Relaxed crystal structures

TaMo5 (C2/m), relaxed in PBEsol:
{"group": "C2/m", "cell": {"a": 9.969, "b": 3.151, "c": 6.305, "beta": 108.44}, "sites": [["Ta", "2a", 0, 0, 0], ["Mo", "2c", 0, 0, 0.5], ["Mo", "4i", 0.331, 0, 0.6628], ["Mo", "4i", 0.3321, 0, 0.1689]]}

TaMo6 (I4/mmm), relaxed in r2SCAN:
{"group": "I4/mmm", "cell": {"a": 3.165, "c": 22.262}, "sites": [["Ta", "2a", 0, 0, 0], ["Mo", "4e", 0, 0, 0.1432], ["Mo", "4e", 0, 0, 0.2846], ["Mo", "4e", 0, 0, 0.4257]]}
